Relaxed crystal structures

Fe6CoZn (P4/mmm), relaxed in r2SCAN:
{"group": "P4/mmm", "cell": {"a": 2.881, "c": 11.424}, "sites": [["Zn", "1a", 0, 0, 0], ["Fe", "2h", 0.5, 0.5, 0.1338], ["Fe", "2g", 0, 0, 0.2519], ["Fe", "2h", 0.5, 0.5, 0.3791], ["Co", "1b", 0, 0, 0.5]]}

MnFe6Co (P4/mmm), relaxed in r2SCAN:
{"group": "P4/mmm", "cell": {"a": 2.854, "c": 11.583}, "sites": [["Mn", "1a", 0, 0, 0], ["Fe", "2h", 0.5, 0.5, 0.1315], ["Fe", "2g", 0, 0, 0.2535], ["Fe", "2h", 0.5, 0.5, 0.3797], ["Co", "1b", 0, 0, 0.5]]}

Fe6CoPd (P4/mmm), relaxed in r2SCAN:
{"group": "P4/mmm", "cell": {"a": 2.865, "c": 11.866}, "sites": [["Pd", "1a", 0, 0, 0], ["Fe", "2h", 0.5, 0.5, 0.1416], ["Fe", "2g", 0, 0, 0.2596], ["Fe", "2h", 0.5, 0.5, 0.3827], ["Co", "1b", 0, 0, 0.5]]}

Fe6Co3Pd (P4/mmm), relaxed in r2SCAN:
{"group": "P4/mmm", "cell": {"a": 2.822, "c": 15.102}, "sites": [["Pd", "1a", 0, 0, 0], ["Fe", "2h", 0.5, 0.5, 0.115], ["Fe", "2g", 0, 0, 0.2169], ["Co", "2h", 0.5, 0.5, 0.3113], ["Fe", "2g", 0, 0, 0.4056], ["Co", "1d", 0.5, 0.5, 0.5]]}

Fe9Co2Cu (P4/mmm), relaxed in r2SCAN:
{"group": "P4/mmm", "cell": {"a": 2.846, "c": 17.238}, "sites": [["Cu", "1a", 0, 0, 0], ["Fe", "2h", 0.5, 0.5, 0.0863], ["Fe", "2g", 0, 0, 0.1683], ["Fe", "2h", 0.5, 0.5, 0.2532], ["Co", "2g", 0, 0, 0.3343], ["Fe", "2h", 0.5, 0.5, 0.4155], ["Fe", "1b", 0, 0, 0.5]]}

VFe5CoPd (P4/mmm), relaxed in r2SCAN:
{"group": "P4/mmm", "cell": {"a": 4.084, "c": 11.908}, "sites": [["Pd", "1a", 0, 0, 0], ["Pd", "1c", 0.5, 0.5, 0], ["Fe", "4i", 0, 0.5, 0.1391], ["V", "2g", 0, 0, 0.2586], ["Fe", "2h", 0.5, 0.5, 0.2593], ["Fe", "4i", 0, 0.5, 0.3837], ["Co", "1b", 0, 0, 0.5], ["Co", "1d", 0.5, 0.5, 0.5]]}

Fe5Co2Al (Pmma), relaxed in r2SCAN:
{"group": "Pmma", "cell": {"a": 4.02, "b": 3.993, "c": 11.784}, "sites": [["Al", "2e", 0.25, 0, 0.0698], ["Fe", "2f", 0.25, 0.5, 0.9302], ["Fe", "2e", 0.25, 0, 0.8021], ["Fe", "2f", 0.25, 0.5, 0.1973], ["Co", "2e", 0.25, 0, 0.3158], ["Co", "2f", 0.25, 0.5, 0.682], ["Fe", "2e", 0.25, 0, 0.563], ["Fe", "2f", 0.25, 0.5, 0.4362]]}

MnFe4Co2Al (Pmma), relaxed in r2SCAN:
{"group": "Pmma", "cell": {"a": 4.052, "b": 4.043, "c": 11.646}, "sites": [["Al", "2e", 0.25, 0, 0.079], ["Mn", "2f", 0.25, 0.5, 0.9303], ["Co", "2e", 0.25, 0, 0.8035], ["Co", "2f", 0.25, 0.5, 0.197], ["Fe", "2e", 0.25, 0, 0.3144], ["Fe", "2f", 0.25, 0.5, 0.6851], ["Fe", "2e", 0.25, 0, 0.5602], ["Fe", "2f", 0.25, 0.5, 0.44]]}

MnFe4Co2Al (Pmma), relaxed in r2SCAN:
{"group": "Pmma", "cell": {"a": 3.997, "b": 3.989, "c": 12.06}, "sites": [["Al", "2e", 0.25, 0, 0.0778], ["Mn", "2f", 0.25, 0.5, 0.9307], ["Fe", "2e", 0.25, 0, 0.7953], ["Fe", "2f", 0.25, 0.5, 0.2044], ["Co", "2e", 0.25, 0, 0.3207], ["Co", "2f", 0.25, 0.5, 0.6789], ["Fe", "2e", 0.25, 0, 0.5617], ["Fe", "2f", 0.25, 0.5, 0.4377]]}

MnFe7Co3Al (Pmm2), relaxed in r2SCAN:
{"group": "Pmm2", "cell": {"a": 4.021, "b": 4.014, "c": 17.574}, "sites": [["Al", "1a", 0, 0, 0.0522], ["Mn", "1d", 0.5, 0.5, 0.0464], ["Co", "1b", 0, 0.5, 0.132], ["Co", "1c", 0.5, 0, 0.1318], ["Fe", "1a", 0, 0, 0.2101], ["Fe", "1d", 0.5, 0.5, 0.2106], ["Fe", "1b", 0, 0.5, 0.294], ["Fe", "1c", 0.5, 0, 0.2939], ["Fe", "1a", 0, 0, 0.3768], ["Fe", "1d", 0.5, 0.5, 0.3769], ["Co", "1b", 0, 0.5, 0.4564], ["Co", "1c", 0.5, 0, 0.4565], ["Fe", "1a", 0, 0, 0.5364], ["Fe", "1d", 0.5, 0.5, 0.5364], ["Fe", "1b", 0, 0.5, 0.6189], ["Fe", "1c", 0.5, 0, 0.6194], ["Fe", "1a", 0, 0, 0.7019], ["Fe", "1d", 0.5, 0.5, 0.7018], ["Co", "1b", 0, 0.5, 0.7823], ["Co", "1c", 0.5, 0, 0.7826], ["Fe", "1a", 0, 0, 0.8608], ["Fe", "1d", 0.5, 0.5, 0.8609], ["Al", "1c", 0.5, 0, 0.9463], ["Mn", "1b", 0, 0.5, 0.953]]}

CrMnFe14Co6Al2 (Pmm2), relaxed in r2SCAN:
{"group": "Pmm2", "cell": {"a": 4.039, "b": 4.033, "c": 17.49}, "sites": [["Al", "1a", 0, 0, 0.0522], ["Mn", "1d", 0.5, 0.5, 0.0455], ["Co", "1b", 0, 0.5, 0.1309], ["Co", "1c", 0.5, 0, 0.131], ["Fe", "1a", 0, 0, 0.2092], ["Fe", "1d", 0.5, 0.5, 0.2096], ["Fe", "1b", 0, 0.5, 0.2931], ["Fe", "1c", 0.5, 0, 0.293], ["Fe", "1a", 0, 0, 0.3758], ["Fe", "1d", 0.5, 0.5, 0.3759], ["Co", "1b", 0, 0.5, 0.4556], ["Co", "1c", 0.5, 0, 0.4556], ["Fe", "1a", 0, 0, 0.5355], ["Fe", "1d", 0.5, 0.5, 0.5354], ["Fe", "1b", 0, 0.5, 0.6181], ["Fe", "1c", 0.5, 0, 0.6186], ["Fe", "1a", 0, 0, 0.7001], ["Fe", "1d", 0.5, 0.5, 0.7], ["Co", "1b", 0, 0.5, 0.7814], ["Co", "1c", 0.5, 0, 0.7828], ["Fe", "1a", 0, 0, 0.8587], ["Fe", "1d", 0.5, 0.5, 0.8586], ["Al", "1c", 0.5, 0, 0.9489], ["Cr", "1b", 0, 0.5, 0.9504]]}

MnFe6Co4Al (Pmm2), relaxed in r2SCAN:
{"group": "Pmm2", "cell": {"a": 4.02, "b": 4.015, "c": 17.563}, "sites": [["Al", "1a", 0, 0, 0.0521], ["Mn", "1d", 0.5, 0.5, 0.0462], ["Co", "1b", 0, 0.5, 0.1327], ["Co", "1c", 0.5, 0, 0.1327], ["Fe", "1a", 0, 0, 0.2104], ["Fe", "1d", 0.5, 0.5, 0.2108], ["Fe", "1b", 0, 0.5, 0.2963], ["Fe", "1c", 0.5, 0, 0.2961], ["Co", "1a", 0, 0, 0.3761], ["Co", "1d", 0.5, 0.5, 0.3763], ["Fe", "1b", 0, 0.5, 0.4566], ["Fe", "1c", 0.5, 0, 0.4567], ["Co", "1a", 0, 0, 0.5372], ["Co", "1d", 0.5, 0.5, 0.5373], ["Fe", "1b", 0, 0.5, 0.6169], ["Fe", "1c", 0.5, 0, 0.6176], ["Fe", "1a", 0, 0, 0.7021], ["Fe", "1d", 0.5, 0.5, 0.702], ["Co", "1b", 0, 0.5, 0.7819], ["Co", "1c", 0.5, 0, 0.7822], ["Fe", "1a", 0, 0, 0.8612], ["Fe", "1d", 0.5, 0.5, 0.8612], ["Al", "1c", 0.5, 0, 0.9467], ["Mn", "1b", 0, 0.5, 0.9535]]}

MnFe6Co4Al (P4/nmm), relaxed in r2SCAN:
{"group": "P4/nmm", "origin": 1, "cell": {"a": 4.007, "c": 17.198}, "sites": [["Co", "2a", 0, 0, 0], ["Al", "2c", 0, 0.5, 0.0819], ["Mn", "2c", 0, 0.5, 0.918], ["Co", "4f", 0, 0, 0.1696], ["Fe", "2c", 0, 0.5, 0.247], ["Fe", "2c", 0, 0.5, 0.7525], ["Fe", "4f", 0, 0, 0.3337], ["Fe", "2c", 0, 0.5, 0.4185], ["Fe", "2c", 0, 0.5, 0.5816], ["Co", "2b", 0, 0, 0.5]]}

MnFe6Co4Al (Pmma), relaxed in r2SCAN:
{"group": "Pmma", "cell": {"a": 4.032, "b": 4.025, "c": 17.45}, "sites": [["Al", "2e", 0.25, 0, 0.0532], ["Mn", "2f", 0.25, 0.5, 0.9533], ["Co", "2e", 0.25, 0, 0.8668], ["Co", "2f", 0.25, 0.5, 0.1333], ["Fe", "2e", 0.25, 0, 0.2116], ["Fe", "2f", 0.25, 0.5, 0.788], ["Fe", "2e", 0.25, 0, 0.7026], ["Fe", "2f", 0.25, 0.5, 0.2975], ["Co", "2e", 0.25, 0, 0.3773], ["Co", "2f", 0.25, 0.5, 0.6224], ["Fe", "2e", 0.25, 0, 0.5426], ["Fe", "2f", 0.25, 0.5, 0.4574]]}
